Relaxed structures from a DFT study of Sn on Ta's site in Ta2O5 (C2/c)

They can include metastable forms and reference structures, such as a clean host or a free molecule. Learned potentials proposed many of the starting structures, and made any amorphous part.

A periodic cell (O50SnTa19, charge -1), relaxed in HSE06:
70
Lattice="6.4114 -7.3006 0.0282 -7.7548 -2.4335 5.341 -5.068 -7.3006 -5.3974" pbc="T T T"
Ta -0.722 -13.425 -4.126
O -5.446 -6.835 -4.053
Ta -3.626 -10.993 -3.949
Sn -3.586 -6.101 -3.906
O -1.784 -14.946 -3.373
O -1.789 -10.071 -3.379
O 2.089 -11.843 -2.805
O -4.286 -9.474 -2.827
O -0.775 -12.429 -2.57
O -7.187 -9.993 -2.6
O -0.796 -7.548 -2.578
O -3.279 -11.828 -2.027
O 3.133 -9.381 -1.99
O -3.288 -6.955 -1.995
Ta -1.462 -10.967 -1.457
Ta -7.853 -8.503 -1.466
O -6.09 -12.657 -1.392
O -6.074 -7.831 -1.356
Ta -1.434 -6.056 -1.428
Ta 2.094 -10.927 -1.254
O 0.314 -10.252 -1.335
Ta -4.292 -8.51 -1.279
O 0.344 -5.388 -1.335
Ta -4.345 -13.443 -1.24
Ta 2.126 -6.068 -1.238
O -2.433 -14.26 -0.686
O -8.857 -11.836 -0.727
O -2.458 -9.392 -0.69
O 3.958 -6.958 -0.668
O -2.457 -4.525 -0.692
O -4.978 -14.871 -0.252
O -4.95 -9.995 -0.135
O 1.465 -7.578 -0.133
O -4.954 -5.124 -0.139
O 1.459 -2.711 -0.109
O -7.863 -14.338 0.087
O -1.458 -11.894 0.125
O -7.853 -9.472 0.085
O -1.455 -7.037 0.114
O -1.458 -2.173 0.111
O -10.335 -10.122 0.6
O -3.958 -12.51 0.668
O -3.953 -7.637 0.667
O 2.446 -5.209 0.678
O -3.95 -2.764 0.671
Ta -8.548 -10.957 1.215
Ta -2.116 -8.541 1.24
Ta -8.523 -6.092 1.213
Ta -2.128 -3.661 1.247
O -6.752 -11.637 1.308
O -0.335 -9.204 1.347
O -6.744 -6.773 1.315
O -0.347 -4.34 1.33
Ta -4.979 -10.972 1.414
Ta 1.445 -8.51 1.447
Ta -4.968 -6.09 1.413
O -3.126 -10.07 1.994
O -9.503 -7.619 1.987
O -3.127 -5.205 1.99
O -5.624 -9.473 2.544
O 0.797 -7.01 2.526
O -5.618 -4.618 2.557
O -2.127 -7.557 2.787
O -8.531 -5.116 2.768
O -4.622 -6.969 3.344
O -4.621 -2.099 3.342
Ta -2.785 -10.941 3.931
Ta -2.778 -6.07 3.933
O -1.006 -10.259 4.022
Ta -5.645 -3.633 4.12

A periodic cell (O50SnTa19, charge +1), relaxed in DD-RSH-CAM:
70
Lattice="6.4114 -7.3006 0.0282 -7.7548 -2.4335 5.341 -5.068 -7.3006 -5.3974" pbc="T T T"
Ta -0.805 -13.411 -4.152
O -5.532 -6.851 -4.049
Sn -3.681 -6.33 -3.989
Ta -3.611 -10.969 -3.944
O -1.763 -10.046 -3.367
O -1.824 -14.938 -3.346
O 2.844 -11.833 -2.887
O -4.273 -9.483 -2.824
O -0.873 -7.411 -2.707
O -0.779 -12.441 -2.588
O -7.211 -9.976 -2.602
O -3.217 -11.828 -2.018
O 3.133 -9.375 -1.98
O -3.329 -6.985 -2.04
Ta -1.461 -10.936 -1.552
O 0.437 -10.402 -1.478
Ta -7.859 -8.484 -1.487
O -6.109 -12.701 -1.368
O -6.082 -7.858 -1.36
Ta -1.486 -6.11 -1.375
O 0.289 -5.434 -1.353
Ta -4.314 -8.547 -1.257
Ta -4.375 -13.443 -1.16
Ta 2.079 -6.065 -1.235
Ta 2.195 -10.868 -1.069
O -8.86 -11.846 -0.727
O -2.433 -9.401 -0.704
O 3.926 -6.977 -0.666
O -2.44 -14.26 -0.605
O -2.432 -4.552 -0.594
O -4.973 -14.88 -0.187
O -4.909 -5.172 -0.195
O -4.943 -9.999 -0.116
O 1.452 -7.56 -0.101
O 1.478 -2.731 -0.113
O -7.862 -9.481 0.048
O -7.894 -14.354 0.077
O -1.383 -11.78 0.138
O -1.459 -7.076 0.126
O -1.486 -2.205 0.122
O -10.332 -10.165 0.542
O -3.934 -12.453 0.627
O -3.95 -7.653 0.648
O -3.978 -2.773 0.617
O 2.431 -5.205 0.667
Ta -8.46 -5.875 1.114
Ta -8.51 -10.938 1.151
O -6.745 -11.627 1.327
Ta -2.14 -8.581 1.254
O -6.766 -6.734 1.292
Ta -2.064 -3.695 1.291
O -0.35 -9.197 1.354
Ta -4.965 -6.114 1.39
O -0.315 -4.353 1.385
Ta -4.987 -10.938 1.454
Ta 1.387 -8.436 1.508
O -3.139 -10.073 2.02
O -3.137 -5.205 1.997
O -9.929 -7.368 2.186
O -5.613 -4.632 2.501
O -5.644 -9.47 2.551
O 0.775 -7.001 2.578
O -2.151 -7.57 2.775
O -8.548 -5.082 2.756
O -4.65 -6.983 3.319
O -4.637 -2.112 3.321
Ta -2.801 -6.104 3.915
Ta -2.785 -10.941 3.968
O -0.996 -10.3 4.054
Ta -5.633 -3.679 4.062

A periodic cell (O50SnTa19, net moment 1 μB), relaxed in DD-RSH-CAM:
70
Lattice="6.4114 -7.3006 0.0282 -7.7548 -2.4335 5.341 -5.068 -7.3006 -5.3974" pbc="T T T"
Ta -0.729 -13.417 -4.124
O -5.443 -6.79 -4.051
Ta -3.613 -10.939 -3.985
Sn -3.577 -6.167 -3.795
O -1.784 -14.929 -3.351
O -1.787 -10.053 -3.37
O 2.108 -11.864 -2.784
O -4.264 -9.467 -2.808
O -0.802 -12.401 -2.586
O -7.21 -9.992 -2.596
O -0.813 -7.536 -2.588
O -3.282 -11.796 -2.05
O 3.14 -9.396 -1.992
O -3.282 -6.981 -1.947
Ta -1.41 -10.929 -1.459
Ta -7.846 -8.528 -1.488
O -6.08 -7.856 -1.351
Ta -1.408 -6.07 -1.41
Ta -4.234 -13.295 -1.327
O -6.051 -12.782 -1.329
O 0.348 -10.262 -1.313
O 0.358 -5.407 -1.324
Ta 2.129 -10.946 -1.239
Ta -4.299 -8.543 -1.239
Ta 2.138 -6.073 -1.223
O -2.568 -14.317 -0.664
O -8.854 -11.84 -0.714
O -2.454 -9.405 -0.674
O -2.442 -4.534 -0.666
O 3.962 -6.965 -0.645
O -4.933 -14.955 -0.252
O -4.943 -10.012 -0.116
O 1.484 -7.556 -0.105
O -4.931 -5.117 -0.118
O 1.459 -2.684 -0.128
O -7.869 -14.351 0.077
O -1.5 -11.941 0.062
O -7.87 -9.474 0.07
O -1.456 -7.047 0.119
O -1.466 -2.179 0.101
O -10.34 -10.105 0.592
O -3.978 -12.519 0.656
O -3.956 -7.638 0.676
O 2.443 -5.175 0.675
O -3.941 -2.755 0.672
Ta -8.542 -10.944 1.205
Ta -8.552 -6.094 1.217
Ta -2.122 -3.665 1.241
O -6.753 -11.609 1.324
Ta -2.124 -8.537 1.251
O -6.758 -6.735 1.298
Ta -4.977 -10.973 1.44
O -0.331 -9.173 1.351
Ta 1.448 -8.519 1.447
Ta -4.974 -6.09 1.422
O -0.333 -4.297 1.354
O -3.127 -10.069 2.007
O -9.52 -7.627 2.007
O -3.112 -5.197 2.003
O -5.606 -9.483 2.57
O 0.815 -7.002 2.55
O -5.597 -4.624 2.566
O -8.552 -5.114 2.748
O -2.139 -7.558 2.788
O -4.61 -6.968 3.347
O -4.632 -2.094 3.326
Ta -2.789 -10.943 3.931
Ta -2.797 -6.084 3.933
O -1.007 -10.284 4.011
Ta -5.642 -3.619 4.101

A periodic cell (O50SnTa19, charge -1), relaxed in DD-RSH-CAM:
70
Lattice="6.4114 -7.3006 0.0282 -7.7548 -2.4335 5.341 -5.068 -7.3006 -5.3974" pbc="T T T"
Ta -0.726 -13.419 -4.134
O -5.446 -6.801 -4.053
Ta -3.621 -10.986 -3.942
Sn -3.581 -6.098 -3.898
O -1.781 -14.938 -3.366
O -1.788 -10.062 -3.372
O 2.105 -11.854 -2.786
O -4.272 -9.483 -2.808
O -0.79 -12.419 -2.589
O -7.202 -9.985 -2.619
O -0.811 -7.541 -2.598
O -3.279 -11.834 -2.035
O 3.131 -9.389 -1.998
O -3.291 -6.964 -2.005
Ta -1.466 -10.971 -1.464
Ta -7.858 -8.509 -1.474
O -6.092 -12.691 -1.391
O -6.074 -7.864 -1.357
Ta -1.442 -6.062 -1.44
O 0.316 -10.285 -1.334
Ta -4.287 -8.513 -1.271
O 0.342 -5.423 -1.335
Ta -4.339 -13.449 -1.23
Ta 2.1 -10.934 -1.248
Ta 2.131 -6.074 -1.229
O -2.43 -14.27 -0.679
O -8.855 -11.846 -0.72
O -2.457 -9.4 -0.683
O 3.959 -6.967 -0.661
O -2.454 -4.534 -0.685
O -4.962 -14.862 -0.23
O -4.935 -9.985 -0.116
O 1.479 -7.569 -0.113
O -4.939 -5.115 -0.12
O 1.473 -2.702 -0.091
O -7.878 -14.347 0.067
O -1.473 -11.904 0.106
O -7.868 -9.482 0.066
O -1.47 -7.045 0.093
O -1.473 -2.181 0.092
O -10.335 -10.112 0.594
O -3.96 -12.5 0.662
O -3.956 -7.627 0.661
O 2.442 -5.2 0.671
O -3.951 -2.756 0.665
Ta -8.554 -10.953 1.206
Ta -2.122 -8.534 1.232
Ta -8.529 -6.087 1.206
Ta -2.133 -3.655 1.238
O -6.751 -11.604 1.308
O -0.336 -9.169 1.347
O -6.744 -6.738 1.316
O -0.346 -4.307 1.33
Ta -4.973 -10.965 1.421
Ta -4.962 -6.084 1.422
Ta 1.45 -8.505 1.456
O -3.124 -10.06 2.001
O -9.503 -7.611 1.991
O -3.125 -5.195 1.996
O 0.811 -7.021 2.547
O -5.609 -9.482 2.564
O -5.603 -4.626 2.577
O -8.547 -5.107 2.749
O -2.142 -7.548 2.768
O -4.625 -6.978 3.337
O -4.623 -2.107 3.336
Ta -2.791 -10.945 3.923
Ta -2.787 -6.076 3.925
O -1.007 -10.293 4.022
Ta -5.639 -3.638 4.129
